Relaxed surfaces of La4C9 (R3c)

Miller indices refer to the conventional cell with roughly a = 13.5 Å, c = 7.8 Å. A slab's termination, or an adsorbate's site, needn't be the most stable one. Unless it was free, the lattice is the bulk crystal's, which may come from another functional.

A (12-32) slab (72 C and 32 La atoms), relaxed in r2SCAN with the first 43 atoms held:
104
Lattice="9.3743 0 0 -3.9481 15.1505 0 0 0 27.3906" pbc="T T F"
C 4.57 4.651 11.528
C -2.339 12.691 11.458
La 7.124 3.763 11.587
C 6.722 0.501 11.69
C 5.141 5.836 11.691
La 5.15 10.929 11.775
C -1.121 13.079 11.803
La 2.924 7.434 11.872
La -3.737 15.01 11.872
C 0.325 8.171 12.141
C -0.335 5.627 12.163
C 0.061 6.877 12.24
C 0.12 13.25 12.2
C 2.596 10.306 12.409
La 4.15 0.86 12.486
C 3.038 14.733 12.606
C -0.365 2.375 12.716
La 6.863 7.246 13.031
C 0.853 2.383 13.235
C 3.167 9.657 13.413
C 2.094 2.573 13.623
C -2.309 10.151 13.563
La 2.215 12.591 13.828
La 4.189 4.236 14.185
C 6.902 4.819 14.287
C 2.348 6.433 14.33
C 4.928 12.289 14.335
C 5.31 13.544 14.4
La -1.511 12.656 14.458
La 0.463 4.672 14.646
C -1.913 9.394 14.561
C -3.495 14.729 14.562
La 7.611 1.177 14.744
C 3.566 6.822 14.675
La 0.95 8.752 14.744
C 5.012 1.914 15.013
C 0.404 14.52 15.035
C 4.748 0.619 15.112
C 4.807 6.992 15.071
C 7.284 4.048 15.281
La 4.889 9.753 15.357
C -1.649 8.476 15.478
C 0.374 11.268 15.587
C 3.318 7.532 7.76
La 8.417 1.817 8.55
C 6.216 3.901 8.561
C 2.679 6.831 8.654
La 3.008 9.836 8.725
C 0.345 10.866 8.701
C 1.515 2.246 8.8
C 7.43 4.274 8.93
C 0.482 9.565 8.871
C 0.211 12.178 8.86
La 5.155 6.425 9.138
La -1.963 13.514 9.122
La 4.433 2.343 9.188
C 4.856 14.615 9.242
C 4.385 12.02 9.336
C 4.653 13.3 9.257
C -0.738 4.336 9.455
La -0.085 7.121 9.519
C 1.959 1.32 9.614
C 2.343 6.077 9.724
La 2.145 13.37 10.16
C 7.126 8.156 10.295
C 2.605 0.505 10.443
C 5.904 8.592 10.416
C 4.595 8.79 10.501
C 6.339 1.23 10.646
La 1.427 3.91 10.832
La -0.365 10.474 11.182
C 2.261 11.136 11.444
C 4.212 3.376 11.513
La 2.178 1.056 15.818
C 7.943 3.355 16.204
C 1.544 11.465 16.159
C 2.748 11.815 16.59
La 6.934 6.332 16.756
C 0.274 6.039 16.981
La 5.057 13.174 17.033
C 2.67 3.527 17.064
La 3.129 6.371 17.301
C 7.179 0.177 17.388
C 0.521 7.27 17.368
La 1.106 13.938 17.373
La -1.234 10.248 17.53
La 5.692 2.725 17.636
C 8.375 0.593 17.731
C 0.939 8.494 17.68
C 3.051 2.497 17.782
C 5.608 10.823 17.819
C -1.713 13.229 17.789
C 4.382 8.512 17.909
C 0.283 0.84 17.969
C 5.082 9.617 17.99
C 3.503 1.302 18.22
La 0.062 3.604 18.183
C 5.126 5.247 18.25
La 2.469 10.21 18.535
C -0.784 12.605 18.554
C 6.218 4.886 18.908
C 0.256 11.958 19.017
C 7.353 4.296 19.178
La -1.959 15.057 19.399

A (12-32) slab (72 C and 32 La atoms), relaxed in r2SCAN with the first 44 atoms held:
104
Lattice="9.3743 0 0 -3.9481 15.1505 0 0 0 27.1861" pbc="T T F"
C 4.189 3.396 11.464
C 4.57 4.651 11.528
C -2.339 12.691 11.458
La 7.124 3.763 11.587
C 6.722 0.501 11.69
C 5.141 5.836 11.691
La 5.15 10.929 11.775
C -1.121 13.079 11.803
La 2.924 7.434 11.872
La -3.737 15.01 11.872
C 0.325 8.171 12.141
C -0.335 5.627 12.163
C 0.061 6.877 12.24
C 0.12 13.25 12.2
C 2.596 10.306 12.409
La 4.15 0.86 12.486
C 3.038 14.733 12.606
C -0.365 2.375 12.716
La 6.863 7.246 13.031
C 0.853 2.383 13.235
C 3.167 9.657 13.413
C 2.094 2.573 13.623
C -2.309 10.151 13.563
La 2.215 12.591 13.828
La 4.189 4.236 14.185
C 6.902 4.819 14.287
C 2.348 6.433 14.33
C 4.928 12.289 14.335
C 5.31 13.544 14.4
La -1.511 12.656 14.458
La 0.463 4.672 14.646
C -1.913 9.394 14.561
C -3.495 14.729 14.562
La 7.611 1.177 14.744
C 3.566 6.822 14.675
La 0.95 8.752 14.744
C 5.012 1.914 15.013
C 0.404 14.52 15.035
C 4.748 0.619 15.112
C 4.807 6.992 15.071
C 7.284 4.048 15.281
La 4.889 9.753 15.357
C -1.649 8.476 15.478
C 0.374 11.268 15.587
C 2.078 7.795 8.135
La 6.574 9.722 8.328
C 6.15 3.812 8.546
La 8.168 1.683 8.635
C -0.047 10.997 8.68
C 1.23 2.032 8.798
C -0.282 9.694 8.802
La 2.559 10.087 8.769
C 0.374 12.249 8.768
C 7.366 4.231 8.894
C 2.28 6.765 8.892
C 5.1 11.684 8.855
La 4.872 6.171 9.112
C 4.743 12.946 9.087
La -2.001 13.457 9.118
La 4.347 2.291 9.199
C -0.809 4.338 9.419
C 4.61 14.238 9.359
C 1.85 1.201 9.594
La -0.213 7.094 9.597
C 2.44 5.782 9.79
C 4.409 8.752 10.046
La 2.069 13.488 10.227
C 2.614 0.483 10.417
C 5.648 8.577 10.443
C 6.327 1.194 10.616
C 6.961 8.519 10.57
La 1.373 3.745 10.881
La -0.442 10.468 11.361
C 2.317 11.076 11.355
La 2.172 1.089 15.914
C 1.568 11.42 16.115
C 7.884 3.397 16.245
C 2.366 3.869 16.45
C 2.788 11.764 16.52
La 6.91 6.27 16.747
C 0.183 6.073 17.011
La 5.098 13.246 17.103
La 3.03 6.407 17.274
C 0.481 7.305 17.34
C 0.101 1.01 17.351
C 2.897 3.069 17.39
C -1.668 12.998 17.396
La 1.09 13.781 17.363
C 7.004 0.165 17.452
C 8.231 0.671 17.504
C 0.984 8.514 17.584
La -1.295 10.177 17.557
La 5.685 2.549 17.741
C 4.398 8.473 17.881
C 5.5 10.84 17.853
C 5.046 9.608 18.002
C 3.286 2.055 18.119
La 0.163 3.509 18.135
C 5.047 5.254 18.268
C -0.851 12.504 18.318
La 2.41 10.264 18.534
C 6.156 4.866 18.866
C 0.175 11.844 18.854
C 7.325 4.302 19.039
